Relaxed structures from a DFT study of the reaction Ru(tmm)* → Ru(CH2C(CH)CH2)* + H* on Ru(0001) precovered with 11.8 O per nm²

They can include metastable forms and reference structures, such as a clean host or a free molecule. Learned potentials proposed many of the starting structures, and made any amorphous part.

A slab (O12Ru64), relaxed in rev-vdW-DF2 with the first 32 atoms held:
76
Lattice="10.8425 0 0 -5.4212 9.3898 0 0 0 25" pbc="T T F"
Ru 0 1.565 6
Ru 2.711 1.565 6
Ru 5.421 1.565 6
Ru 8.132 1.565 6
Ru -1.355 3.912 6
Ru 1.355 3.912 6
Ru 4.066 3.912 6
Ru 6.777 3.912 6
Ru -2.711 6.26 6
Ru 0 6.26 6
Ru 2.711 6.26 6
Ru 5.421 6.26 6
Ru -4.066 8.607 6
Ru -1.355 8.607 6
Ru 1.355 8.607 6
Ru 4.066 8.607 6
Ru 1.355 0.783 8.138
Ru 4.066 0.783 8.138
Ru 6.777 0.783 8.138
Ru 9.487 0.783 8.138
Ru 0 3.13 8.138
Ru 2.711 3.13 8.138
Ru 5.421 3.13 8.138
Ru 8.132 3.13 8.138
Ru -1.355 5.477 8.138
Ru 1.355 5.477 8.138
Ru 4.066 5.477 8.138
Ru 6.777 5.477 8.138
Ru -2.711 7.825 8.138
Ru 0 7.825 8.138
Ru 2.711 7.825 8.138
Ru 5.421 7.825 8.138
Ru -1.363 3.909 10.247
Ru -4.092 8.594 10.248
Ru -0.015 1.561 10.269
Ru 2.718 1.572 10.265
Ru 5.43 1.558 10.252
Ru 8.13 1.556 10.257
Ru 1.355 3.927 10.272
Ru 4.052 3.936 10.274
Ru 6.776 3.913 10.26
Ru 2.713 6.249 10.289
Ru -2.717 6.266 10.281
Ru 0.016 6.274 10.257
Ru 5.398 6.273 10.257
Ru -1.334 8.605 10.276
Ru 1.339 8.612 10.274
Ru 4.075 8.607 10.268
Ru 1.337 0.795 12.4
Ru 6.805 0.844 12.418
Ru 9.485 0.909 12.382
Ru -0.043 3.068 12.364
Ru 5.445 3.12 12.4
Ru 8.17 3.194 12.367
Ru -1.448 5.423 12.422
Ru 6.866 5.423 12.431
Ru -2.703 7.828 12.412
Ru 4.086 0.786 12.506
Ru 2.687 3.126 12.478
Ru 1.327 5.47 12.493
Ru 4.094 5.472 12.488
Ru -0.029 7.805 12.485
Ru 5.448 7.832 12.465
Ru 2.707 7.852 12.467
O -4.049 8.628 13.645
O 4.078 8.782 13.618
O 2.646 1.565 13.671
O 5.536 1.639 13.695
O 1.209 3.829 13.658
O 4.13 3.895 13.67
O -0.106 6.191 13.664
O 5.529 6.22 13.66
O 2.723 6.269 13.694
O -1.388 8.558 13.691
O 1.373 8.68 13.656
O 8.133 4.612 13.803
